Relaxed point defects in AgLiAl2Zn4O8 (P21/c)

Each is one defect in a periodic cell, named by the atoms that it adds and removes. Nearby atoms may have rearranged, and its site needn't be the most stable one. Unless it was free, the lattice is the bulk crystal's, which may come from another functional.

O in place of one Al atom (Ag8Al15Li8O65Zn32, charge -3), loosely relaxed in r2SCAN:
128
Lattice="0 10.4689 0 -0.0532 0 10.8945 13.1617 0 -0.0174" pbc="T T T"
O 8.224 1.53 0.623
O 8.305 6.686 0.673
O 1.556 6.803 0.728
O 11.554 0.848 0.802
O 1.51 1.533 0.797
Li 1.541 3.593 0.885
Al 11.565 4.316 0.93
O 11.53 6.09 0.945
Li 1.577 8.905 0.88
Al 11.589 9.57 0.927
Al 4.763 4.161 1.046
Al 4.749 9.414 1.015
Ag 8.139 9.437 1.141
O 4.772 0.703 1.189
Ag 8.064 4.204 1.158
O 4.824 5.917 1.221
Zn 6.524 1.536 1.571
Zn 6.579 6.774 1.617
Zn 3.163 1.596 1.844
Zn 9.778 1.636 1.843
O 3.276 3.607 1.806
O 10.178 3.653 1.769
O 12.995 3.701 1.793
Zn 3.21 6.857 1.784
Zn 13.061 6.95 1.794
Zn 9.941 6.998 1.825
O 6.09 8.653 1.82
O 3.286 8.857 1.829
O 10.244 8.923 1.84
O 13.04 8.957 1.767
Zn 12.911 1.664 1.911
O 6.079 3.431 1.969
O 6.759 0.548 3.246
O 8.281 0.824 3.395
O 10.591 1.16 3.442
O 6.818 6.188 3.449
Zn 10.048 4.165 3.64
O 2.838 6.195 3.595
O 9.927 6.227 3.59
Zn 13.118 9.521 3.642
O 0.261 1.028 3.7
O 3.066 1.047 3.724
Zn 3.196 4.241 3.672
Zn 0.042 4.31 3.656
O 0.071 6.338 3.67
Zn 6.57 9.102 3.73
Zn 3.219 9.544 3.7
Zn 9.79 9.81 3.683
Zn 6.484 4.218 3.756
O 8.319 8.358 3.995
Al 8.344 6.52 4.347
O 8.29 4.387 4.425
Ag 4.906 6.761 4.375
Al 1.639 1.668 4.55
O 1.607 3.443 4.509
Al 1.512 6.917 4.504
O 1.604 8.685 4.472
Ag 5.389 1.497 4.6
Li 11.521 6.332 4.594
Li 11.751 1.037 4.729
O 4.791 4.043 4.791
O 11.639 4.174 4.775
O 4.852 9.235 4.779
O 11.556 9.369 4.776
Ag 8.24 2.545 5.374
O 8.251 6.621 6.144
O 1.582 1.084 6.201
O 1.551 6.332 6.157
Ag 8.187 9.039 6.229
Li 1.586 4.205 6.301
Li 1.589 9.427 6.275
Al 11.604 3.585 6.42
O 11.532 7.017 6.432
Al 11.608 8.787 6.412
O 8.255 0.833 6.502
O 11.594 1.813 6.499
Al 4.757 3.71 6.526
Al 4.766 8.886 6.513
O 4.843 7.136 6.743
O 4.787 1.952 6.779
Zn 6.626 6.276 7.131
Zn 6.517 1.068 7.237
O 13.08 4.157 7.239
Zn 3.184 6.25 7.242
Zn 9.861 6.178 7.17
O 13.09 9.362 7.233
Zn -0.032 0.912 7.314
Zn 3.183 0.985 7.299
Zn 9.996 0.962 7.278
O 3.258 4.255 7.29
O 10.262 4.28 7.289
Zn 13.076 6.161 7.25
O 3.264 9.454 7.256
O 6.088 4.435 7.372
O 10.33 9.483 7.374
O 6.055 9.625 7.412
O 6.901 1.815 9.031
O 6.946 7.011 8.99
O 2.8 1.64 9.119
O 9.785 1.672 9.118
Zn -0.02 3.575 9.117
Zn 6.53 3.733 9.122
Zn 9.854 3.658 9.067
O 0.035 6.757 9.135
O 2.817 6.872 9.076
O 9.772 6.857 9.061
Zn -0.04 8.783 9.122
Zn 3.127 8.832 9.128
Zn 9.854 8.851 9.134
O 0.039 1.558 9.155
Zn 3.152 3.596 9.152
Zn 6.518 8.924 9.167
O 8.214 9.798 9.65
O 8.219 4.551 9.668
Ag 4.95 6.295 9.748
Ag 4.932 1.072 9.756
Al 8.292 1.092 9.823
Al 8.31 6.301 9.848
Al 1.445 0.963 10.039
Li 11.466 1.666 10.038
O 1.554 4.415 9.983
Al 1.469 6.187 9.985
Li 11.462 6.816 10.042
O 1.535 9.658 9.962
O 4.816 3.798 10.215
O 11.519 3.753 10.165
O 11.517 8.869 10.203
O 4.779 9.036 10.184

O in place of one Al atom (Ag8Al15Li8O65Zn32, charge -5), loosely relaxed in r2SCAN:
128
Lattice="0 10.4689 0 -0.0532 0 10.8945 13.1617 0 -0.0174" pbc="T T T"
O 8.264 1.507 0.454
O 11.689 0.788 0.606
O 1.594 1.549 0.724
O 8.302 6.672 0.658
O 1.574 6.825 0.707
Li 1.497 3.5 0.875
Al 11.578 4.35 0.895
Li 1.596 8.983 0.856
Al 11.633 9.543 0.901
Al 4.721 4.211 1.033
O 11.549 6.117 0.968
Al 4.795 9.422 1.016
Ag 8.05 4.163 1.131
O 4.824 0.702 1.198
Ag 8.208 9.591 1.182
O 4.842 5.962 1.252
Zn 6.618 1.552 1.549
Zn 9.842 1.638 1.485
O 10.175 3.694 1.693
Zn 6.616 6.794 1.676
Zn 3.187 1.602 1.811
O 3.248 3.641 1.799
O 12.96 3.68 1.791
Zn 3.216 6.893 1.777
Zn 9.929 6.996 1.808
Zn 13.089 6.98 1.79
O 6.131 8.67 1.83
O 3.308 8.884 1.804
O 13.084 8.961 1.755
O 6.052 3.457 1.88
O 10.291 8.915 1.853
Zn 12.539 1.692 2.11
O 10.752 1.176 3.027
O 7.013 0.774 3.242
O 6.929 6.1 3.477
Zn 9.957 4.14 3.606
Zn 0.025 4.308 3.645
O 2.861 6.218 3.586
O 9.844 6.201 3.592
Zn 0.012 9.571 3.647
O 0.282 1.031 3.686
O 3.098 1.082 3.703
Zn 6.518 4.129 3.718
Zn 3.203 4.26 3.657
O 0.092 6.331 3.658
Zn 6.643 9.417 3.656
Zn 3.259 9.59 3.676
Zn 9.926 9.816 3.708
O 8.302 8.471 3.924
O 8.255 3.833 4.334
Ag 4.983 6.802 4.284
Al 8.341 6.758 4.334
O 1.662 8.693 4.439
Al 1.648 1.68 4.505
O 1.607 3.459 4.496
Li 11.5 6.384 4.548
Al 1.53 6.936 4.482
Ag 5.581 1.476 4.611
O 11.593 4.162 4.721
O 11.656 9.145 4.693
Li 11.18 1.154 4.778
O 4.804 4.116 4.763
O 4.877 9.213 4.75
O 9.5 0.376 5.3
Ag 8.153 2.252 5.695
O 1.58 1.048 6.136
O 1.561 6.367 6.14
O 8.243 6.608 6.098
Li 1.586 9.422 6.23
Ag 8.027 9.374 6.192
Li 1.579 4.241 6.259
Al 11.594 3.623 6.391
O 11.529 6.968 6.412
Al 11.612 8.743 6.379
O 11.629 1.874 6.497
Al 4.741 3.737 6.477
Al 4.76 8.851 6.473
O 4.703 1.965 6.659
O 4.855 7.107 6.707
Zn 6.641 6.238 7.103
Zn 10.033 0.826 7.188
Zn 13.12 0.911 7.218
Zn 3.144 0.963 7.234
O 13.088 4.199 7.182
O 3.237 4.275 7.24
Zn 9.841 6.202 7.163
Zn 13.087 6.186 7.235
Zn 3.189 6.264 7.226
O 13.105 9.349 7.188
O 3.264 9.433 7.228
O 10.262 4.309 7.275
O 6.052 4.41 7.393
O 6.021 9.595 7.407
Zn 6.252 1.105 7.457
O 10.397 9.357 7.456
O 8.123 1.1 7.598
O 2.685 1.699 8.984
Zn 9.846 3.6 9.023
O 6.953 6.983 8.957
O 0.027 1.587 9.073
Zn -0.031 3.594 9.053
Zn 3.101 3.636 9.105
O 0.042 6.766 9.115
O 9.765 6.812 9.071
O 2.813 6.885 9.055
Zn 3.128 8.847 9.121
Zn 13.077 8.797 9.066
O 9.897 1.666 9.188
Zn 6.458 3.714 9.171
Zn 9.827 8.82 9.189
Zn 6.535 8.894 9.167
O 6.554 1.805 9.384
Al 8.229 1.1 9.51
O 8.191 4.516 9.625
O 8.189 9.754 9.69
Ag 4.586 1.032 9.804
Ag 4.959 6.322 9.753
Al 8.298 6.26 9.838
O 1.517 9.677 9.905
Al 1.399 0.987 9.995
Li 11.535 1.682 9.953
O 1.521 4.433 9.966
Al 1.469 6.202 9.971
Li 11.463 6.772 10.022
O 11.542 3.851 10.116
O 4.701 3.927 10.19
O 11.524 8.761 10.221
O 4.789 8.997 10.186

O in place of one Al atom (Ag8Al15Li8O65Zn32, charge -2, atomic moments summing to 0.9 μB), loosely relaxed in r2SCAN:
128
Lattice="0 10.4689 0 -0.0532 0 10.8945 13.1617 0 -0.0174" pbc="T T T"
O 8.268 1.447 0.702
O 1.541 1.554 0.734
O 8.302 6.671 0.674
O 1.565 6.789 0.71
Li 1.584 3.635 0.85
O 11.578 0.847 0.862
Al 11.606 4.308 0.918
O 11.549 6.079 0.941
Li 1.598 8.897 0.858
Al 11.613 9.554 0.931
Al 4.785 4.183 1.031
Al 4.77 9.421 1.02
O 4.803 0.711 1.197
Ag 8.131 4.184 1.159
O 4.854 5.938 1.22
Ag 8.175 9.422 1.182
Zn 6.535 1.577 1.568
Zn 6.588 6.813 1.624
Zn 3.183 1.611 1.788
Zn 9.902 1.642 1.804
Zn 13.037 1.684 1.836
O 3.304 3.613 1.797
O 10.244 3.63 1.797
O 13.046 3.714 1.769
Zn 3.216 6.843 1.761
Zn 13.086 6.945 1.789
Zn 9.955 6.957 1.783
O 3.305 8.842 1.812
O 10.27 8.884 1.834
O 13.066 8.955 1.765
O 6.113 3.467 1.944
O 6.122 8.707 1.858
O 6.673 0.68 3.33
O 10.29 1.03 3.513
O 6.846 6.252 3.469
O 2.918 0.983 3.625
Zn 10.013 4.238 3.633
Zn 0.035 4.307 3.646
O 2.836 6.189 3.58
O 9.899 6.283 3.595
Zn 13.134 9.521 3.638
O 0.139 1.06 3.682
O 7.989 1.195 3.742
Zn 3.198 4.238 3.668
Zn 6.5 4.278 3.717
O 0.065 6.328 3.663
Zn 3.2 9.49 3.681
Zn 9.835 9.658 3.711
Zn 6.554 9.187 3.759
O 8.309 8.467 4.056
O 8.274 4.347 4.437
Al 8.343 6.638 4.365
Ag 4.886 6.764 4.358
Ag 4.996 1.51 4.488
Al 1.555 1.658 4.516
O 1.602 3.431 4.487
Al 1.508 6.899 4.498
O 1.594 8.667 4.471
Li 11.521 6.345 4.589
Li 11.631 1.033 4.681
O 11.616 4.154 4.746
O 4.824 4.017 4.764
O 4.842 9.265 4.782
O 11.578 9.334 4.772
Ag 8.268 2.587 5.508
O 1.555 6.31 6.148
O 1.571 1.068 6.164
O 8.264 6.643 6.151
Li 1.595 4.193 6.291
Li 1.593 9.408 6.276
Al 11.59 3.572 6.398
O 11.53 6.998 6.432
Al 11.618 8.769 6.416
Ag 8.17 9.025 6.388
O 11.573 1.798 6.471
Al 4.796 3.698 6.51
Al 4.77 8.884 6.514
O 8.251 0.87 6.594
O 4.86 7.129 6.72
O 4.823 1.942 6.782
Zn 6.632 6.262 7.133
Zn 3.188 0.983 7.249
O 13.066 4.145 7.214
Zn 13.084 6.149 7.243
Zn 3.195 6.246 7.223
Zn 9.87 6.155 7.177
O 13.097 9.354 7.224
Zn 10.017 0.947 7.33
Zn 13.119 0.905 7.264
Zn 6.502 1.064 7.31
O 10.226 4.24 7.265
O 3.293 4.252 7.26
O 6.147 4.401 7.347
O 3.267 9.45 7.251
O 10.341 9.471 7.379
O 6.054 9.618 7.43
O 6.956 6.995 8.987
O 0.032 1.54 9.129
O 2.799 1.65 9.062
O 6.902 1.799 9.118
Zn -0.01 3.56 9.09
Zn 3.172 3.603 9.126
Zn 9.866 3.638 9.068
Zn 6.541 3.722 9.126
O 0.04 6.755 9.122
O 9.785 6.837 9.067
O 2.827 6.874 9.055
Zn -0.024 8.778 9.11
Zn 3.15 8.83 9.127
Zn 9.865 8.83 9.14
O 9.797 1.652 9.17
Zn 6.533 8.906 9.182
Ag 4.887 1.061 9.742
O 8.235 4.533 9.677
Ag 4.948 6.293 9.725
O 8.227 9.773 9.675
Al 8.316 6.285 9.847
Al 8.305 1.064 9.874
O 1.564 4.414 9.944
O 1.55 9.656 9.948
Al 1.46 0.959 9.983
Al 1.481 6.185 9.961
Li 11.481 6.807 10.033
Li 11.49 1.641 10.053
O 11.536 3.739 10.156
O 4.824 3.814 10.202
O 11.535 8.882 10.2
O 4.8 9.028 10.195

O in place of one Al atom (Ag8Al15Li8O65Zn32, charge -4, atomic moments summing to 0.9 μB), loosely relaxed in r2SCAN:
128
Lattice="0 10.4689 0 -0.0532 0 10.8945 13.1617 0 -0.0174" pbc="T T T"
O 8.255 1.489 0.455
O 11.656 0.804 0.613
O 1.59 1.537 0.734
O 8.307 6.673 0.653
O 1.568 6.834 0.711
Li 1.502 3.492 0.877
Al 11.587 4.354 0.883
Li 1.59 8.998 0.874
Al 11.609 9.552 0.9
Al 4.73 4.202 1.027
O 11.558 6.121 0.964
Al 4.802 9.41 1.034
Ag 8.049 4.157 1.113
Ag 8.179 9.559 1.121
O 4.842 0.689 1.234
O 4.85 5.953 1.266
Zn 9.849 1.659 1.46
Zn 6.632 1.544 1.593
O 10.178 3.7 1.671
Zn 6.624 6.767 1.68
Zn 3.19 1.593 1.815
O 3.257 3.63 1.794
O 12.957 3.675 1.789
Zn 3.213 6.884 1.778
Zn 9.94 6.991 1.795
Zn 13.091 6.992 1.796
O 6.143 8.649 1.843
O 3.311 8.875 1.814
O 10.258 8.919 1.837
O 13.055 8.977 1.771
O 6.064 3.454 1.877
Zn 12.536 1.691 2.108
O 10.705 1.166 3.032
O 7.023 0.757 3.286
O 6.981 6.092 3.498
Zn 9.969 4.154 3.579
Zn 0.033 4.308 3.642
O 2.859 6.217 3.591
O 9.843 6.205 3.595
Zn 13.135 9.574 3.649
O 0.218 1.054 3.732
O 3.056 1.06 3.697
Zn 6.528 4.136 3.707
Zn 3.205 4.255 3.651
O 0.082 6.333 3.663
Zn 6.612 9.4 3.662
Zn 3.235 9.574 3.687
Zn 9.864 9.896 3.673
O 8.324 8.535 3.993
O 8.27 3.605 4.193
Ag 4.995 6.778 4.283
Al 8.366 6.809 4.345
O 1.618 8.695 4.444
Al 1.625 1.679 4.513
O 1.609 3.458 4.496
Al 1.525 6.932 4.485
Ag 5.581 1.454 4.629
Li 11.502 6.334 4.554
Li 11.311 1.138 4.749
O 4.822 4.108 4.747
O 11.587 4.154 4.711
O 4.867 9.191 4.75
O 11.569 9.289 4.728
O 9.459 0.522 5.314
Ag 8.226 2.259 5.707
O 1.574 1.043 6.142
O 1.561 6.369 6.145
O 8.257 6.598 6.097
Li 1.579 9.415 6.244
Li 1.587 4.244 6.263
Ag 8.09 9.318 6.271
Al 11.597 3.621 6.383
O 11.533 6.989 6.39
Al 11.599 8.761 6.382
O 11.635 1.872 6.504
Al 4.75 3.729 6.463
Al 4.76 8.834 6.476
O 4.703 1.954 6.639
O 4.865 7.09 6.708
Zn 6.644 6.221 7.102
Zn -0.031 0.916 7.249
Zn 3.141 0.957 7.235
O 13.08 4.208 7.179
O 3.262 4.28 7.241
O 10.24 4.295 7.245
Zn 9.859 6.2 7.162
Zn 13.088 6.196 7.234
Zn 3.188 6.268 7.233
O 3.269 9.425 7.234
O 13.082 9.354 7.196
Zn 10.066 0.861 7.255
O 6.117 4.359 7.333
O 10.342 9.373 7.417
O 6.031 9.577 7.403
Zn 6.201 1.061 7.506
O 8.094 1.171 7.506
O 2.691 1.702 8.985
Zn -0.017 3.595 9.048
Zn 9.862 3.626 9.021
O 6.958 6.972 8.951
O 0.027 1.588 9.084
Zn 3.106 3.64 9.104
O 0.043 6.77 9.115
O 9.773 6.813 9.065
O 2.818 6.887 9.062
Zn 3.134 8.848 9.134
Zn 13.094 8.796 9.074
O 9.877 1.675 9.165
Zn 6.461 3.717 9.151
Zn 9.832 8.819 9.182
Zn 6.53 8.878 9.175
O 6.554 1.798 9.363
Al 8.219 1.116 9.521
O 8.197 4.511 9.616
O 8.19 9.776 9.62
Ag 4.962 6.331 9.766
Al 8.305 6.255 9.833
Ag 4.575 1.052 9.862
O 1.521 9.679 9.91
Al 1.405 0.988 9.999
Li 11.53 1.693 9.95
O 1.525 4.436 9.967
Al 1.47 6.205 9.976
Li 11.472 6.781 10.023
O 11.546 3.849 10.104
O 4.719 3.929 10.18
O 11.52 8.783 10.21
O 4.799 9.001 10.198

Li in place of one O atom (Ag8Al16Li9O63Zn32, charge +1), loosely relaxed in r2SCAN:
128
Lattice="0 10.4689 0 -0.0532 0 10.8945 13.1617 0 -0.0174" pbc="T T T"
Li 8.172 3.124 0.339
O 8.269 6.826 0.638
O 1.565 1.566 0.703
O 1.574 6.749 0.703
O 11.564 0.808 0.945
Li 1.617 3.652 0.85
Al 11.547 4.231 0.92
Li 1.619 8.846 0.852
Al 11.604 9.505 0.915
Al 4.894 4.156 1.002
O 11.488 6.009 0.974
Al 4.831 9.435 1.018
Ag 8.233 10.132 1.105
O 4.843 0.716 1.26
O 4.943 5.915 1.261
O 6.361 3.44 1.744
O 10.112 3.491 1.721
Zn 3.237 6.788 1.74
Zn 6.547 6.952 1.685
Zn 9.97 7.002 1.745
Zn 6.575 1.477 1.77
Zn 9.91 1.505 1.764
Zn 3.194 1.602 1.768
Zn 13.111 1.661 1.796
O 3.425 3.587 1.793
O 12.993 3.671 1.769
Ag 8.276 4.874 1.792
Zn 13.098 6.865 1.773
O 3.392 8.783 1.795
O 6.296 8.858 1.827
O 10.172 8.931 1.796
O 13.027 8.884 1.762
O 6.964 6.075 3.51
O 2.837 0.925 3.58
O 6.931 0.865 3.629
Zn 3.192 4.225 3.647
Zn 0.037 4.28 3.636
O 2.858 6.171 3.572
O 9.806 6.187 3.599
Zn 3.191 9.442 3.646
Zn 0.021 9.506 3.634
O 9.806 0.995 3.684
O 0.053 1.055 3.671
Zn 6.507 4.105 3.722
Zn 9.966 4.129 3.689
O 0.059 6.285 3.658
Zn 6.545 9.391 3.736
Zn 9.915 9.455 3.688
O 8.249 3.318 4.19
O 8.258 8.532 4.164
Ag 4.94 6.751 4.307
Ag 4.882 1.469 4.359
Al 8.324 1.562 4.445
Al 8.336 6.78 4.388
Al 1.505 1.629 4.498
O 1.596 3.403 4.455
Al 1.512 6.867 4.483
O 1.588 8.638 4.46
Li 11.535 1.016 4.607
Li 11.522 6.256 4.574
O 4.855 3.999 4.729
O 11.571 4.108 4.725
O 4.854 9.233 4.736
O 11.56 9.358 4.722
O 1.55 6.279 6.133
O 8.268 6.403 6.11
O 1.556 1.056 6.151
O 8.265 1.205 6.178
Li 1.599 4.168 6.277
Li 1.596 9.397 6.279
O 11.533 1.766 6.413
Al 11.613 3.535 6.385
O 11.528 6.998 6.386
Al 11.611 8.77 6.372
Al 4.78 3.651 6.467
Al 4.776 8.889 6.473
Ag 8.142 8.924 6.536
Ag 8.165 3.681 6.58
O 4.863 1.903 6.726
O 4.853 7.133 6.685
Zn 6.571 6.302 7.11
Zn 9.951 0.928 7.205
Zn 13.106 0.901 7.244
Zn 3.191 0.992 7.225
Zn 6.558 1.044 7.178
O 13.054 4.128 7.208
O 3.313 4.234 7.237
Zn 13.098 6.146 7.232
Zn 3.188 6.235 7.2
Zn 9.927 6.188 7.182
O 13.053 9.354 7.212
O 3.303 9.465 7.242
O 10.249 4.225 7.274
O 6.15 4.375 7.305
O 10.251 9.444 7.277
O 6.13 9.596 7.351
O 6.99 1.761 9.037
O 2.815 6.879 9.026
O 6.933 6.878 8.967
O 0.036 1.516 9.117
O 2.838 1.628 9.052
O 9.775 1.584 9.096
Zn 0.002 3.532 9.092
Zn 3.162 3.585 9.104
Zn 9.889 3.607 9.083
Zn 6.494 3.698 9.102
O 0.027 6.736 9.115
O 9.772 6.734 9.07
Zn 9.914 8.729 9.083
Zn -0.004 8.757 9.098
Zn 3.152 8.837 9.113
Zn 6.477 8.799 9.151
O 8.224 9.604 9.521
Al 8.319 0.854 9.717
Ag 4.875 6.298 9.75
Ag 4.934 1.081 9.782
O 1.567 4.398 9.927
O 8.217 4.421 9.851
Al 1.482 6.169 9.941
Al 8.29 6.222 9.873
O 1.553 9.639 9.946
Al 1.483 0.945 9.957
Li 11.503 1.563 10.039
Li 11.491 6.726 10.032
O 11.515 3.673 10.156
O 4.843 3.809 10.163
O 11.519 8.866 10.177
O 4.823 9.039 10.188

Li in place of one O atom (Ag8Al16Li9O63Zn32, charge +3), relaxed in r2SCAN:
128
Lattice="0 10.4689 0 -0.0532 0 10.8945 13.1617 0 -0.0174" pbc="T T T"
Li 1.638 8.531 0.561
O 8.271 1.408 0.726
O 1.605 6.587 0.699
O 8.288 6.709 0.694
O 1.573 1.277 0.751
Li 1.669 4.293 0.937
Al 11.571 4.353 0.927
O 11.525 6.11 0.928
O 11.585 0.855 1.027
Al 4.832 4.207 1.004
Al 11.679 9.544 0.951
Ag 8.168 4.154 1.103
Al 4.744 9.438 1.063
Ag 8.161 9.368 1.136
Zn 13.059 2.02 1.226
O 4.895 5.957 1.244
O 4.812 0.714 1.376
Zn 6.583 1.54 1.74
Zn 3.23 1.758 1.724
Zn 6.608 6.802 1.713
Zn 13.133 6.832 1.728
Zn 9.914 1.66 1.79
O 3.308 3.688 1.773
O 13.102 3.855 1.751
Zn 3.273 6.86 1.763
Zn 9.919 6.898 1.786
O 3.191 8.883 1.773
O 0.038 8.971 1.766
O 6.14 3.457 1.897
O 10.295 3.603 1.868
O 6.074 8.696 1.941
O 10.368 8.833 1.88
Li 1.57 10.262 1.96
O 2.423 0.808 3.386
O 6.974 6.076 3.533
O 6.886 0.888 3.59
O 9.746 0.988 3.642
Zn 3.271 4.326 3.645
O 2.885 6.237 3.589
O 9.807 6.235 3.642
Zn 9.835 9.478 3.642
Zn 6.558 4.161 3.701
Zn 9.894 4.24 3.687
Zn 0.002 4.332 3.68
O 0.052 6.424 3.677
Zn 12.992 8.873 3.68
Zn 3.203 9.37 3.724
Zn 6.533 9.424 3.721
O 8.253 3.33 4.195
O 8.226 8.555 4.179
Ag 4.774 1.49 4.343
Ag 5.009 6.755 4.345
Al 8.273 1.58 4.423
Al 8.322 6.799 4.409
O 1.623 3.475 4.459
Al 1.554 6.854 4.549
O 1.576 8.626 4.519
Li 11.47 6.239 4.635
Al 1.938 1.8 4.703
O 4.852 3.906 4.72
O 11.575 4.162 4.739
O 11.549 9.462 4.731
Li 11.255 0.948 4.762
O 4.818 9.396 4.766
O 8.255 1.213 6.149
O 8.27 6.454 6.139
O 1.599 1.106 6.214
O 1.561 6.248 6.174
Li 1.595 4.238 6.35
Li 1.591 9.42 6.314
O 11.524 1.805 6.416
Al 11.596 3.582 6.403
O 11.527 7.064 6.389
Al 11.574 8.834 6.403
Al 4.81 3.651 6.484
Al 4.793 8.928 6.486
Ag 8.187 3.733 6.575
O 4.864 7.165 6.641
Ag 8.142 8.939 6.582
O 4.859 1.886 6.67
Zn 6.591 1.081 7.193
O 13.055 4.139 7.223
O 3.322 4.215 7.232
Zn 3.244 6.216 7.208
Zn 9.913 6.25 7.234
Zn 13.063 6.16 7.235
Zn 6.588 6.334 7.168
O 13.045 9.419 7.182
O 3.298 9.463 7.242
Zn 13.075 0.948 7.266
Zn 3.279 0.957 7.345
Zn 9.877 1.018 7.251
O 10.274 4.294 7.318
O 6.146 4.41 7.325
O 10.244 9.539 7.301
O 6.125 9.641 7.374
O 6.949 1.811 9
O 2.858 6.856 9.031
O 6.952 7.041 8.987
Zn -0.029 8.785 9.04
O 2.876 1.623 9.118
O 9.759 1.648 9.105
Zn -0.006 3.521 9.091
Zn 3.187 3.586 9.11
Zn 9.894 3.642 9.139
O 0.034 6.774 9.114
O 9.787 6.914 9.087
Zn 3.217 8.8 9.086
Zn 9.878 8.905 9.139
O 0.055 1.495 9.169
Zn 6.541 3.741 9.158
Zn 6.501 8.953 9.202
O 8.251 4.574 9.656
Ag 4.966 6.32 9.743
O 8.217 9.788 9.675
Al 1.522 0.864 9.926
Ag 5.008 1.12 9.873
Al 8.284 1.075 9.88
O 1.564 4.382 9.893
Al 1.493 6.143 9.869
Al 8.312 6.334 9.856
O 1.576 9.568 9.876
Li 11.436 1.474 9.969
Li 11.477 6.869 10.019
O 11.56 3.628 10.23
O 4.837 3.827 10.18
O 11.561 8.998 10.186
O 4.798 9.105 10.228

Li in place of one Al atom (Ag8Al15Li9O64Zn32, charge -2), relaxed in r2SCAN:
128
Lattice="0 10.4689 0 -0.0532 0 10.8945 13.1617 0 -0.0174" pbc="T T T"
O 8.29 1.447 0.672
O 1.574 1.537 0.715
O 8.289 6.654 0.686
O 1.575 6.786 0.704
Li 1.614 3.633 0.838
Li 1.616 8.9 0.844
O 11.561 0.822 0.903
Al 11.627 4.29 0.923
O 11.558 6.062 0.943
Al 11.613 9.523 0.926
Al 4.795 4.176 1.023
Al 4.803 9.407 1.018
O 4.856 0.696 1.191
Ag 8.171 4.134 1.153
O 4.864 5.931 1.241
Ag 8.175 9.451 1.18
Zn 6.602 6.759 1.716
Zn 6.617 1.53 1.753
Zn 3.233 1.596 1.78
Zn 9.918 1.635 1.818
Zn 13.08 1.677 1.791
O 3.315 3.601 1.789
O 10.287 3.607 1.814
O 13.08 3.705 1.756
Zn 3.225 6.848 1.77
Zn 9.941 6.868 1.786
Zn 13.102 6.937 1.786
O 3.32 8.847 1.798
O 10.283 8.807 1.825
O 13.076 8.95 1.755
O 6.135 3.456 1.878
O 6.138 8.66 1.869
O 6.917 0.771 3.47
O 6.952 6.073 3.529
O 2.901 0.989 3.623
O 9.964 0.985 3.579
Zn 0.015 4.298 3.639
O 2.847 6.199 3.588
O 9.823 6.2 3.628
Zn -0.007 9.534 3.646
O 0.088 1.08 3.667
Zn 6.561 4.104 3.739
Zn 3.199 4.243 3.655
Zn 9.903 4.157 3.687
O 0.058 6.323 3.662
Zn 6.559 9.393 3.707
Zn 3.209 9.5 3.67
Zn 9.869 9.558 3.657
O 8.271 8.501 4.114
O 8.252 3.433 4.21
Ag 4.966 6.752 4.336
Ag 5.089 1.518 4.356
Li 8.359 1.538 4.406
Al 8.334 6.756 4.383
Al 1.528 1.661 4.5
O 1.59 3.435 4.475
Al 1.507 6.902 4.491
O 1.59 8.673 4.462
Li 11.503 1.053 4.587
Li 11.5 6.271 4.588
O 11.581 4.168 4.738
O 11.568 9.343 4.733
O 4.827 4.061 4.752
O 4.833 9.196 4.751
O 1.546 6.317 6.145
O 8.262 6.476 6.13
O 1.548 1.071 6.151
O 8.247 1.127 6.28
Li 1.591 4.201 6.274
Li 1.587 9.429 6.269
O 11.542 1.804 6.427
Al 11.593 3.574 6.384
O 11.522 7.018 6.415
Al 11.597 8.792 6.385
Ag 8.141 9.11 6.386
Ag 8.135 3.521 6.481
Al 4.779 3.695 6.48
Al 4.773 8.898 6.489
O 4.821 1.944 6.726
O 4.854 7.148 6.739
Zn 6.563 1.11 7.15
Zn 6.6 6.313 7.147
Zn 13.082 0.918 7.239
Zn 3.19 1.007 7.214
Zn 9.902 0.998 7.207
O 13.061 4.146 7.208
O 3.288 4.259 7.242
Zn 9.891 6.214 7.208
Zn 13.08 6.158 7.235
Zn 3.192 6.252 7.211
O 13.065 9.367 7.207
O 3.279 9.475 7.237
O 10.258 4.277 7.293
O 10.279 9.491 7.311
O 6.123 4.413 7.354
O 6.087 9.643 7.371
O 2.812 1.651 9.041
O 6.921 1.786 9.025
O 2.823 6.88 9.042
O 6.961 7.021 8.979
O 0.031 1.529 9.121
O 9.787 1.643 9.104
Zn -0.009 3.549 9.086
Zn 3.164 3.603 9.101
Zn 9.874 3.631 9.101
O 0.034 6.759 9.117
O 9.779 6.866 9.081
Zn -0.014 8.782 9.09
Zn 3.166 8.837 9.106
Zn 9.875 8.869 9.111
Zn 6.522 3.701 9.157
Zn 6.526 8.941 9.153
O 8.227 4.546 9.635
O 8.229 9.778 9.649
Ag 4.918 1.084 9.755
Al 8.3 1.069 9.849
Ag 4.949 6.326 9.763
O 1.561 4.416 9.928
Al 8.304 6.298 9.854
O 1.559 9.651 9.925
Al 1.475 0.954 9.959
Li 11.475 1.595 10.041
Al 1.482 6.189 9.952
Li 11.479 6.818 10.038
O 11.54 3.715 10.162
O 4.807 3.841 10.179
O 11.536 8.907 10.175
O 4.815 9.02 10.184
